Relaxed crystal structures

NiCuSi2 (Pmmn), relaxed in r2SCAN:
{"group": "Pmmn", "origin": 2, "cell": {"a": 3.786, "b": 3.864, "c": 13.745}, "sites": [["Ni", "2a", 0.25, 0.25, 0.0952], ["Ni", "2a", 0.25, 0.25, 0.7177], ["Cu", "2a", 0.25, 0.25, 0.5028], ["Cu", "2b", 0.25, 0.75, 0.6157], ["Si", "2b", 0.25, 0.75, 0.0001], ["Si", "2b", 0.25, 0.75, 0.1917], ["Si", "2b", 0.25, 0.75, 0.3851], ["Si", "2b", 0.25, 0.75, 0.8029]]}

NiCuSi2 (P-3m1), relaxed in r2SCAN:
{"group": "P-3m1", "cell": {"a": 3.584, "c": 4.77}, "sites": [["Ni", "1a", 0, 0, 0], ["Cu", "1b", 0, 0, 0.5], ["Si", "2d", "1/3", "2/3", 0.2078]]}

NiCuSi2 (Pmc21), no spin, relaxed in r2SCAN:
{"group": "Pmc2_1", "cell": {"a": 3.516, "b": 5.919, "c": 4.927}, "sites": [["Ni", "2a", 0, 0.9543, 0.008], ["Cu", "2b", 0.5, 0.5446, 0.9885], ["Si", "2a", 0, 0.3179, 0.1787], ["Si", "2b", 0.5, 0.1507, 0.8063]]}

NiCuSi2 (P-3m1), relaxed in r2SCAN:
{"group": "P-3m1", "cell": {"a": 3.886, "c": 7.485}, "sites": [["Cu", "2d", "1/3", "2/3", 0.0636], ["Si", "2c", 0, 0, 0.1856], ["Ni", "2d", "1/3", "2/3", 0.7116], ["Si", "2d", "1/3", "2/3", 0.4031]]}

NiCuSi2 (P-4m2), relaxed in r2SCAN:
{"group": "P-4m2", "cell": {"a": 3.813, "c": 10.836}, "sites": [["Ni", "1a", 0, 0, 0], ["Si", "2g", 0, 0.5, 0.1222], ["Si", "2g", 0, 0.5, 0.8746], ["Ni", "2f", 0.5, 0.5, 0.2361], ["Si", "2g", 0, 0.5, 0.3668], ["Cu", "2g", 0, 0.5, 0.6302], ["Cu", "1d", 0, 0, 0.5]]}

NiCuSi2 (Cmcm), relaxed in r2SCAN:
{"group": "Cmcm", "cell": {"a": 3.801, "b": 13.554, "c": 3.945}, "sites": [["Si", "4c", 0, 0.0627, 0.25], ["Cu", "4c", 0, 0.4477, 0.25], ["Ni", "4c", 0, 0.6581, 0.25], ["Si", "4c", 0, 0.2561, 0.25]]}

NiCuSi2 (Cmcm), relaxed in r2SCAN:
{"group": "Cmcm", "cell": {"a": 3.805, "b": 41.186, "c": 3.852}, "sites": [["Cu", "4c", 0, 0.0203, 0.25], ["Cu", "4c", 0, 0.4802, 0.25], ["Si", "4c", 0, 0.5572, 0.25], ["Cu", "4c", 0, 0.9425, 0.25], ["Ni", "4c", 0, 0.0919, 0.25], ["Si", "4c", 0, 0.6216, 0.25], ["Si", "4c", 0, 0.8797, 0.25], ["Ni", "4c", 0, 0.3456, 0.25], ["Si", "4c", 0, 0.6857, 0.25], ["Si", "4c", 0, 0.8143, 0.25], ["Ni", "4c", 0, 0.2181, 0.25], ["Si", "4c", 0, 0.7502, 0.25]]}

NiCuSi2 (P-42m), relaxed in r2SCAN:
{"group": "P-42m", "cell": {"a": 5.377, "c": 27.821}, "sites": [["Si", "1a", 0, 0, 0], ["Si", "1d", 0.5, 0.5, 0], ["Si", "2e", 0.5, 0, 0], ["Ni", "4n", 0.2575, 0.2575, 0.0466], ["Cu", "2g", 0, 0, 0.0969], ["Si", "2h", 0.5, 0.5, 0.096], ["Si", "4m", 0, 0.5, 0.0963], ["Ni", "4n", 0.2611, 0.2611, 0.8536], ["Si", "2g", 0, 0, 0.1893], ["Si", "2h", 0.5, 0.5, 0.1939], ["Si", "4m", 0, 0.5, 0.1927], ["Ni", "4n", 0.2475, 0.2475, 0.2405], ["Si", "2g", 0, 0, 0.2883], ["Si", "2h", 0.5, 0.5, 0.2882], ["Si", "4m", 0, 0.5, 0.2898], ["Ni", "4n", 0.2508, 0.2508, 0.667], ["Si", "2g", 0, 0, 0.3835], ["Si", "2h", 0.5, 0.5, 0.3839], ["Cu", "4m", 0, 0.5, 0.3841], ["Cu", "4n", 0.2497, 0.2497, 0.4413], ["Cu", "4n", 0.2501, 0.2501, 0.5587], ["Cu", "1c", 0, 0, 0.5], ["Cu", "1b", 0.5, 0.5, 0.5], ["Si", "2f", 0.5, 0, 0.5]]}

NiCuSi2 (Immm), relaxed in r2SCAN:
{"group": "Immm", "cell": {"a": 3.791, "b": 3.853, "c": 27.555}, "sites": [["Cu", "2a", 0, 0, 0], ["Cu", "2c", 0.5, 0.5, 0], ["Si", "4j", 0.5, 0, 0.0585], ["Cu", "4j", 0.5, 0, 0.4428], ["Ni", "4i", 0, 0, 0.1095], ["Si", "4j", 0.5, 0, 0.1544], ["Si", "4j", 0.5, 0, 0.3482], ["Ni", "4i", 0, 0, 0.2976], ["Si", "4j", 0.5, 0, 0.2499]]}

NiCuSi2 (I-4m2), relaxed in r2SCAN:
{"group": "I-4m2", "cell": {"a": 3.813, "c": 27.678}, "sites": [["Cu", "2a", 0, 0, 0], ["Cu", "2b", 0, 0, 0.5], ["Si", "4f", 0, 0.5, 0.0582], ["Cu", "4f", 0, 0.5, 0.9419], ["Ni", "4e", 0, 0, 0.1099], ["Si", "4f", 0, 0.5, 0.154], ["Si", "4f", 0, 0.5, 0.8475], ["Ni", "4e", 0, 0, 0.2974], ["Si", "2c", 0, 0.5, 0.25], ["Si", "2d", 0, 0.5, 0.75]]}

NiCuSi2 (P-4m2), no spin, relaxed in r2SCAN:
{"group": "P-4m2", "cell": {"a": 3.807, "c": 13.875}, "sites": [["Si", "1a", 0, 0, 0], ["Si", "1b", 0.5, 0.5, 0], ["Ni", "2g", 0, 0.5, 0.0951], ["Si", "2e", 0, 0, 0.192], ["Si", "2f", 0.5, 0.5, 0.1952], ["Ni", "2g", 0, 0.5, 0.7187], ["Si", "2e", 0, 0, 0.3821], ["Cu", "2f", 0.5, 0.5, 0.3862], ["Cu", "2g", 0, 0.5, 0.502]]}

NiCuSi2 (Pmmm), relaxed in r2SCAN:
{"group": "Pmmm", "cell": {"a": 3.788, "b": 3.869, "c": 27.453}, "sites": [["Ni", "1a", 0, 0, 0], ["Si", "2r", 0, 0.5, 0.0477], ["Si", "2s", 0.5, 0, 0.05], ["Ni", "2t", 0.5, 0.5, 0.0933], ["Si", "2r", 0, 0.5, 0.1443], ["Cu", "2s", 0.5, 0, 0.144], ["Cu", "2t", 0.5, 0.5, 0.2004], ["Cu", "2q", 0, 0, 0.2033], ["Si", "2s", 0.5, 0, 0.2592], ["Cu", "2r", 0, 0.5, 0.2597], ["Ni", "2q", 0, 0, 0.3108], ["Si", "2s", 0.5, 0, 0.3558], ["Si", "2r", 0, 0.5, 0.3532], ["Ni", "2t", 0.5, 0.5, 0.4045], ["Si", "2s", 0.5, 0, 0.4513], ["Si", "2r", 0, 0.5, 0.4519], ["Ni", "1c", 0, 0, 0.5]]}

NiCuSi2 (P42/nmc), relaxed in r2SCAN:
{"group": "P4_2/nmc", "origin": 2, "cell": {"a": 3.821, "c": 27.535}, "sites": [["Cu", "4d", 0.25, 0.25, 0.0011], ["Si", "4c", 0.75, 0.25, 0.0576], ["Cu", "4c", 0.75, 0.25, 0.9424], ["Ni", "4d", 0.25, 0.25, 0.109], ["Si", "4c", 0.75, 0.25, 0.1537], ["Si", "4c", 0.75, 0.25, 0.8478], ["Ni", "4d", 0.25, 0.25, 0.7976], ["Si", "2a", 0.75, 0.25, 0.75], ["Si", "2b", 0.75, 0.25, 0.25]]}

NiCuSi2 (Cmm2), relaxed in r2SCAN:
{"group": "Cmm2", "cell": {"a": 7.665, "b": 7.663, "c": 22.12}, "sites": [["Si", "4d", 0.2498, 0, 0], ["Si", "4e", 0, 0.2498, 0], ["Ni", "2a", 0, 0, 0.0596], ["Ni", "2b", 0, 0.5, 0.059], ["Si", "4d", 0.2505, 0, 0.1195], ["Si", "4e", 0, 0.2506, 0.1199], ["Ni", "4c", 0.25, 0.25, 0.178], ["Si", "4d", 0.2472, 0, 0.2391], ["Si", "4e", 0, 0.2474, 0.2408], ["Ni", "2a", 0, 0, 0.2968], ["Ni", "2b", 0, 0.5, 0.2912], ["Si", "4d", 0.2577, 0, 0.3583], ["Cu", "4e", 0, 0.2608, 0.3582], ["Cu", "2a", 0, 0, 0.4215], ["Cu", "2b", 0, 0.5, 0.4373], ["Cu", "4c", 0.25, 0.25, 0.4292], ["Cu", "4d", 0.2302, 0, 0.5007], ["Si", "4e", 0, 0.2326, 0.503], ["Ni", "2a", 0, 0, 0.5793], ["Cu", "2b", 0, 0.5, 0.562], ["Cu", "4c", 0.25, 0.25, 0.5729], ["Si", "4d", 0.2444, 0, 0.6416], ["Cu", "4e", 0, 0.2795, 0.6424], ["Ni", "4c", 0.25, 0.25, 0.7059], ["Si", "4d", 0.2485, 0, 0.7609], ["Si", "4e", 0, 0.2505, 0.7591], ["Ni", "2a", 0, 0, 0.8225], ["Ni", "2b", 0, 0.5, 0.8219], ["Si", "4d", 0.2501, 0, 0.8806], ["Si", "4e", 0, 0.2502, 0.8802], ["Ni", "4c", 0.25, 0.25, 0.9408]]}

Ni3Cu4Si6 (P-4m2), no spin, relaxed in r2SCAN:
{"group": "P-4m2", "cell": {"a": 3.854, "c": 11.147}, "sites": [["Ni", "1a", 0, 0, 0], ["Cu", "1b", 0.5, 0.5, 0], ["Si", "2g", 0, 0.5, 0.1383], ["Si", "2g", 0, 0.5, 0.8582], ["Ni", "2f", 0.5, 0.5, 0.2455], ["Si", "2g", 0, 0.5, 0.3746], ["Cu", "2g", 0, 0.5, 0.6263], ["Cu", "1d", 0, 0, 0.5]]}
